Relaxed surfaces of CsSi2Ta8Te8 (P422)

Miller indices refer to the conventional cell with roughly a = 10.3 Å, c = 4.8 Å. A slab's termination, or an adsorbate's site, needn't be the most stable one. Unless it was free, the lattice is the bulk crystal's, which may come from another functional.

A (110) slab (3 Cs, 6 Si, 24 Ta and 24 Te atoms), relaxed in r2SCAN+rVV10:
57
Lattice="4.8187 0 0 0 14.6683 0 0 0 38.3719" pbc="T T F"
Te 3.614 1.512 8.055
Te 1.205 13.157 8.055
Ta 1.204 0.88 9.593
Ta 3.615 13.788 9.593
Te 1.205 3.685 10.196
Te 3.613 10.983 10.196
Ta 3.613 2.105 10.836
Ta 1.205 12.563 10.836
Si 0 0 11.692
Si 2.409 0 11.692
Cs 0 7.334 12.247
Ta 1.203 2.098 12.573
Ta 3.616 12.57 12.573
Te 3.605 3.662 13.229
Te 1.214 11.006 13.229
Ta 3.614 0.868 13.793
Ta 1.205 13.8 13.793
Te 1.207 1.507 15.369
Te 3.612 13.162 15.369
Te 1.219 5.81 15.532
Te 3.6 8.858 15.532
Ta 3.616 6.464 17.095
Ta 1.203 8.204 17.095
Te 3.61 3.664 17.672
Te 1.208 11.005 17.672
Ta 1.205 5.238 18.321
Ta 3.614 9.43 18.321
Cs 0 0 19.186
Si 0 7.334 19.186
Si 2.409 7.334 19.186
Ta 3.614 5.238 20.051
Ta 1.205 9.43 20.051
Te 1.208 3.664 20.699
Te 3.61 11.005 20.699
Ta 1.203 6.464 21.277
Ta 3.616 8.204 21.277
Te 3.6 5.81 22.84
Te 1.219 8.858 22.84
Te 3.612 1.507 23.002
Te 1.207 13.162 23.002
Ta 1.205 0.868 24.579
Ta 3.614 13.8 24.579
Te 1.214 3.662 25.143
Te 3.605 11.006 25.143
Ta 3.616 2.098 25.799
Ta 1.203 12.57 25.799
Cs 0 7.334 26.125
Si 0 0 26.68
Si 2.409 0 26.68
Ta 1.205 2.105 27.536
Ta 3.613 12.563 27.536
Te 3.613 3.685 28.176
Te 1.205 10.983 28.176
Ta 3.615 0.88 28.778
Ta 1.204 13.788 28.778
Te 1.205 1.512 30.317
Te 3.614 13.157 30.317

A (111) slab (3 Cs, 6 Si, 24 Ta and 24 Te atoms), relaxed in r2SCAN+rVV10 with the first 26 atoms held:
57
Lattice="11.4368 0 0 2.0303 11.2551 0 0 0 30.4768" pbc="T T F"
Ta 8.775 4.598 12.697
Te 5.484 9.356 13.048
Ta 3.948 4.437 13.08
Si 6.361 5.316 13.225
Te 2.542 6.896 13.401
Ta 7.655 7.535 13.37
Ta 6.639 2.814 13.753
Te 1.523 3.235 14.238
Te 10.18 6.546 14.232
Ta 5.067 6.97 14.711
Ta 4.052 2.249 15.092
Te 9.169 2.891 15.055
Si 5.346 4.468 15.238
Cs 12.079 10.095 15.238
Te 6.219 0.426 15.422
Ta 7.759 5.347 15.385
Ta 2.933 5.186 15.765
Te 2.442 0.079 16.244
Te 7.238 8.011 16.239
Ta 6.744 2.901 16.724
Ta 1.917 2.74 17.107
Te 3.454 7.659 17.076
Si 4.331 3.619 17.252
Te 11.948 5.2 17.428
Ta 5.625 5.838 17.397
Ta 4.609 1.117 17.78
Te 6.809 3.827 7.922
Te 4.953 8.622 9.049
Ta 5.84 6.025 9.226
Ta 8.596 4.377 9.91
Te 3.514 4.9 10.205
Te 11.209 4.888 10.569
Ta 6.999 8.633 10.879
Cs 0.994 1.188 11.06
Ta 6.109 3.967 11.095
Si 7.472 6.235 11.052
Te 8.302 2.062 11.404
Ta 9.748 6.972 11.563
Te 9.384 9.682 11.746
Ta 4.994 6.85 11.751
Te 4.524 1.745 12.181
Te 10.963 1.53 18.246
Te 8.176 4.82 18.25
Ta 3.029 5.281 18.731
Ta 2.046 0.658 19.096
Te 7.104 1.162 19.138
Si 3.338 2.801 19.217
Ta 5.734 3.66 19.413
Cs 9.497 8.116 19.473
Te 6.149 10.1 19.523
Ta 0.96 3.437 19.712
Te 5.161 6.312 20.292
Ta 4.681 1.331 20.73
Te 1.435 5.851 21.081
Si 2.269 1.928 21.306
Ta 3.627 4.093 21.343
Te 6.121 3.184 22.238

A (111) slab (5 Cs, 10 Si, 40 Ta and 40 Te atoms), relaxed in r2SCAN+rVV10 with the first 26 atoms held:
95
Lattice="11.4368 0 0 2.0303 11.2551 0 0 0 38.5313" pbc="T T F"
Ta 6.744 2.901 16.724
Ta 1.917 2.74 17.107
Te 3.454 7.659 17.076
Si 4.331 3.619 17.252
Te 11.948 5.2 17.428
Ta 5.625 5.838 17.397
Ta 4.609 1.117 17.78
Te 10.929 1.538 18.265
Te 8.15 4.849 18.26
Ta 3.037 5.273 18.739
Ta 2.022 0.552 19.119
Te 7.139 1.194 19.082
Si 3.316 2.771 19.266
Cs 10.049 8.399 19.266
Ta 5.729 3.65 19.412
Te 6.219 9.984 19.449
Ta 0.903 3.49 19.793
Te 5.208 6.315 20.266
Te 2.442 9.637 20.272
Ta 4.714 1.204 20.751
Ta 11.324 1.043 21.134
Te 1.423 5.962 21.103
Si 2.301 1.923 21.279
Ta 3.594 4.142 21.424
Te 9.918 3.503 21.456
Ta 4.609 10.675 21.807
Te 6.928 3.968 7.934
Te 5.019 8.741 9.14
Ta 5.93 6.143 9.257
Ta 8.683 4.493 9.958
Te 3.598 4.98 10.184
Te 11.285 4.991 10.655
Cs 1.07 1.207 11.019
Ta 7.036 8.746 11.006
Ta 6.178 4.046 11.089
Si 7.544 6.34 11.096
Te 8.368 2.146 11.4
Ta 9.82 7.039 11.715
Ta 5.044 6.927 11.782
Te 9.43 9.744 11.911
Te 4.591 1.788 12.147
Ta 8.792 4.668 12.756
Ta 4.004 4.467 13.056
Si 6.407 5.363 13.232
Te 5.466 9.43 13.178
Te 2.548 6.925 13.356
Ta 7.671 7.55 13.441
Ta 6.682 2.855 13.749
Te 1.545 3.26 14.193
Te 10.231 6.569 14.41
Ta 5.082 6.981 14.723
Ta 4.074 2.263 15.079
Te 9.202 2.904 15.078
Si 5.358 4.476 15.24
Cs 12.173 10.216 15.227
Te 6.241 0.429 15.389
Ta 7.764 5.363 15.411
Ta 2.945 5.186 15.758
Te 2.45 0.09 16.23
Te 7.239 8.035 16.296
Te 6.118 3.152 22.296
Te 10.931 11.071 22.263
Ta 1.003 3.565 22.765
Te 7.132 10.748 23.122
Ta 2.025 10.102 23.154
Si 1.28 1.067 23.292
Cs 7.964 6.719 23.312
Ta 3.686 1.948 23.441
Te 4.202 8.28 23.482
Ta 10.299 1.771 23.816
Te 3.157 4.612 24.308
Te 11.864 7.9 24.347
Ta 4.695 10.758 24.791
Te 10.799 4.268 25.123
Ta 11.308 10.568 25.139
Si 0.259 0.217 25.301
Te 7.841 1.739 25.477
Ta 1.533 2.432 25.461
Ta 2.584 8.963 25.854
Te 4.075 1.422 26.331
Te 8.955 9.344 26.324
Ta 10.364 1.872 26.775
Ta 11.484 8.458 27.156
Te 5.06 9.039 27.243
Si 12.719 10.649 27.253
Cs 5.536 4.712 27.425
Ta 1.634 0.261 27.49
Te 2.131 6.657 27.564
Ta 8.311 0.056 27.768
Te 1.044 2.902 28.361
Ta 2.605 9.149 28.784
Te 8.75 2.492 29.1
Si 11.64 9.775 29.342
Ta 10.917 0.711 29.39
Te 3.986 11.034 30.312

A (221) slab (4 Cs, 8 Si, 32 Ta and 32 Te atoms), relaxed in r2SCAN+rVV10 with the first 47 atoms held:
76
Lattice="14.1584 0 0 6.56 12.5469 0 0 0 32.4268" pbc="T T F"
Te 11.697 0.269 12.573
Ta 6.677 3.023 12.777
Te 13.343 3.787 12.824
Ta 5.038 0.597 13.26
Si 2.678 1.622 13.295
Ta 9.053 11.603 13.331
Te 16.537 5.721 13.766
Ta 6.144 11.274 13.813
Te 6.258 5.55 14.018
Te 18.183 9.251 14.026
Ta 4.134 3.524 14.235
Te 7.892 9.073 14.288
Ta 15.381 3.194 14.72
Si 1.038 0.629 14.754
Ta 12.838 1.654 14.789
Cs 11.397 6.902 14.754
Te 11.098 11.014 15.22
Ta 17.757 11.774 15.273
Te 6.172 1.978 15.482
Te 14.977 10.83 15.491
Ta 3.397 1.037 15.695
Te 10.063 1.801 15.742
Ta 5.773 9.617 16.249
Ta 8.318 11.158 16.178
Si 20.117 12.183 16.213
Te 13.257 3.735 16.685
Ta 17.022 9.288 16.731
Te 2.978 3.564 16.936
Te 14.903 7.265 16.945
Ta 0.854 1.537 17.154
Te 4.612 7.086 17.207
Ta 12.101 1.208 17.638
Cs 8.117 4.916 17.672
Si 18.477 11.189 17.672
Ta 16.118 12.214 17.707
Te 7.818 9.028 18.138
Ta 14.477 9.788 18.191
Te 11.697 8.844 18.409
Te 9.452 12.538 18.4
Ta 6.677 11.597 18.613
Te 13.343 12.361 18.66
Ta 5.038 9.172 19.096
Si 16.837 10.196 19.132
Ta 16.651 7.63 19.167
Te 9.977 1.749 19.603
Ta 13.742 7.302 19.65
Te 13.857 1.577 19.854
Te 4.492 1.03 8.179
Ta 3.414 3.11 9.544
Te 14.96 2.239 9.641
Te 3.055 5.814 9.701
Ta 5.826 1.083 10.581
Ta 2.931 0.737 10.939
Te 8.398 1.854 11.018
Te 7.374 11.225 11.079
Te 11.406 11.085 11.339
Cs 15.412 10.451 11.686
Si 4.464 2.711 11.76
Ta 2.013 3.619 11.881
Ta 4.412 5.154 11.999
Ta 14.513 1.206 12.34
Te 15.443 5.167 20.12
Ta 18.285 12.088 20.081
Si 15.215 9.208 20.53
Ta 12.894 10.197 20.545
Cs 4.16 2.664 20.627
Ta 15.352 11.763 20.553
Te 4.466 6.99 21.109
Te 6.176 10.54 21.314
Ta 17.538 9.593 21.547
Ta 15.855 7.248 21.959
Si 13.485 8.189 22.02
Te 13.229 12.223 22.465
Te 17.049 12.089 22.794
Ta 15.004 10.07 22.881
Te 16.969 8.548 24.165

A (001) slab (3 Cs, 6 Si, 24 Ta and 24 Te atoms), relaxed in r2SCAN+rVV10 with the first 19 atoms held:
57
Lattice="10.3721 0 0 0 10.3721 0 0 0 29.6358" pbc="T T F"
Si 0 0 13.009
Ta 2.101 0.867 14.214
Te 6.718 1.525 14.209
Ta 9.505 2.101 14.214
Te 1.525 3.654 14.209
Te 8.847 6.718 14.209
Ta 0.867 8.271 14.214
Te 3.654 8.847 14.209
Ta 8.271 9.505 14.214
Si 0 0 15.418
Cs 5.186 5.186 15.418
Ta 8.271 0.867 16.622
Te 3.654 1.525 16.627
Ta 0.867 2.101 16.622
Te 8.847 3.654 16.627
Te 1.525 6.718 16.627
Ta 9.505 8.271 16.622
Te 6.718 8.847 16.627
Ta 2.101 9.505 16.622
Si 0 0 8.158
Te 6.81 1.559 9.376
Te 1.559 3.562 9.376
Te 8.813 6.81 9.376
Te 3.562 8.813 9.376
Ta 2.053 0.795 9.454
Ta 9.577 2.053 9.454
Ta 0.795 8.319 9.454
Ta 8.319 9.577 9.454
Cs 5.186 5.186 10.331
Si 0 0 10.663
Ta 8.276 0.89 11.803
Te 3.665 1.486 11.76
Ta 0.89 2.096 11.803
Te 8.886 3.665 11.76
Te 1.486 6.707 11.76
Ta 9.483 8.276 11.803
Te 6.707 8.886 11.76
Ta 2.096 9.483 11.803
Si 0 0 17.84
Ta 2.07 0.862 19.022
Te 6.646 1.535 18.99
Ta 9.51 2.07 19.022
Te 1.535 3.726 18.99
Te 8.837 6.646 18.99
Ta 0.862 8.302 19.022
Te 3.726 8.837 18.99
Ta 8.302 9.51 19.022
Si 0 0 20.457
Cs 5.186 5.186 20.555
Ta 8.198 0.887 21.189
Ta 0.887 2.174 21.189
Ta 9.485 8.198 21.189
Ta 2.174 9.485 21.189
Te 3.462 1.457 21.848
Te 8.915 3.462 21.848
Te 1.457 6.91 21.848
Te 6.91 8.915 21.848

A (101) slab (3 Cs, 6 Si, 24 Ta and 24 Te atoms), relaxed in r2SCAN+rVV10 with the first 27 atoms held:
57
Lattice="10.3721 0 0 0 11.4368 0 0 0 30.3921" pbc="T T F"
Te 6.718 3.187 12.565
Te 1.525 8.895 12.56
Ta 9.505 2.662 12.803
Si 0 5.076 13.011
Cs 5.186 10.794 13.011
Ta 9.505 7.489 13.219
Te 1.525 1.256 13.462
Te 6.718 6.964 13.457
Ta 2.101 6.37 13.739
Ta 8.271 4.797 14.469
Te 3.654 4.199 14.742
Te 8.847 9.914 14.753
Ta 0.867 3.678 14.989
Si 0 6.091 15.196
Ta 0.867 8.504 15.403
Te 8.847 2.268 15.639
Te 3.654 7.983 15.65
Ta 8.271 7.384 15.923
Ta 2.101 5.812 16.653
Te 6.718 5.218 16.935
Te 1.525 10.925 16.93
Ta 9.505 4.692 17.173
Cs 5.186 1.388 17.381
Si 0 7.106 17.381
Ta 9.505 9.519 17.589
Te 1.525 3.287 17.832
Te 6.718 8.994 17.827
Te 7.389 4.048 7.846
Te 1.434 6.63 8.084
Cs 5.385 7.368 8.301
Ta 9.449 5.426 9.003
Ta 2.129 4.408 9.579
Te 3.429 2.003 9.872
Ta 8.224 2.925 10.199
Te 8.771 7.842 10.296
Si 10.37 3.959 10.699
Ta 0.871 1.677 10.831
Te 8.863 0.314 10.933
Ta 0.845 6.437 11.045
Te 3.706 5.931 11.307
Ta 8.302 5.359 11.612
Ta 2.07 3.792 12.287
Ta 2.104 8.418 18.102
Ta 8.264 6.828 18.844
Te 8.84 0.443 19.123
Te 3.645 6.29 19.148
Ta 0.879 5.71 19.361
Si 0.004 8.095 19.5
Ta 0.81 10.478 19.727
Te 3.563 10.029 20.022
Te 8.872 4.345 20.07
Ta 8.327 9.359 20.25
Ta 2.044 7.855 20.954
Te 6.796 7.271 21.284
Ta 9.548 6.776 21.475
Si 0.002 9.167 21.76
Te 1.508 5.384 22.15

A (211) slab (4 Cs, 8 Si, 32 Ta and 32 Te atoms), relaxed in r2SCAN+rVV10 with the first 46 atoms held:
76
Lattice="11.4368 0 0 -4.0606 13.5636 0 0 0 33.0879" pbc="T T F"
Te 3.454 3.603 12.523
Te 7.139 10.384 12.509
Cs -1.388 5.89 12.859
Si 2.301 12.672 12.859
Ta 2.022 10.126 13.098
Ta 4.714 11.875 13.259
Ta -0.113 12.143 13.577
Ta 7.759 1.046 13.813
Ta 2.933 1.313 14.129
Ta 5.625 3.062 14.29
Si 5.346 0.517 14.53
Te 0.511 2.8 14.874
Te 4.189 9.591 14.872
Te 5.208 5.834 15.17
Te -2.538 12.629 15.174
Ta 2.579 12.005 15.328
Ta 3.037 4 15.403
Te 8.15 3.381 15.563
Te 0.412 10.166 15.555
Te 1.423 6.419 15.865
Te 5.108 13.2 15.851
Si 4.331 1.925 16.201
Cs 8.019 8.706 16.201
Ta -0.008 12.942 16.44
Ta 6.744 1.128 16.601
Ta 1.917 1.396 16.918
Ta 5.729 3.862 17.155
Ta 0.903 4.129 17.471
Ta 3.594 5.879 17.632
Si 3.316 3.333 17.872
Te -1.519 5.616 18.215
Te 2.159 12.407 18.214
Te -0.507 1.881 18.516
Te 3.178 8.65 18.512
Ta 4.609 1.257 18.67
Ta 1.007 6.817 18.745
Te 6.12 6.197 18.905
Te -1.618 12.982 18.897
Te 7.139 2.452 19.193
Te -0.607 9.235 19.206
Si 2.301 4.741 19.543
Cs 5.989 11.522 19.543
Ta 2.022 2.194 19.782
Ta 4.714 3.944 19.943
Ta -0.113 4.212 20.26
Ta 3.698 6.678 20.497
Te 0.975 10.465 8.004
Te 5.388 13.366 8.347
Ta 2.968 12.139 8.852
Te 5.488 0.857 9.167
Cs 0.872 2.453 9.665
Ta 1.825 9.435 10.393
Ta 5.747 11.985 10.711
Ta 0.966 12.055 10.796
Ta 7.674 0.229 10.985
Si 3.448 11.149 11.049
Te -1.518 13.444 11.501
Te 7.249 3.05 11.802
Te 2.753 7.26 11.769
Te -0.537 9.765 11.819
Ta 5.071 1.174 12.059
Ta 4.559 9.295 12.193
Te 10.205 0.657 12.314
Ta -1.047 6.916 20.786
Ta 1.552 8.619 20.913
Si 1.318 6.11 21.163
Te 4.191 1.646 21.543
Te 8.975 4.754 21.832
Ta 2.589 4.077 22.028
Te 4.025 8.992 22.207
Te 0.396 2.302 22.29
Te 5.072 5.329 22.567
Si 0.263 7.598 22.867
Ta 0.035 5.065 23.051
Ta 2.651 6.744 23.201
Te 2.133 4.53 24.825
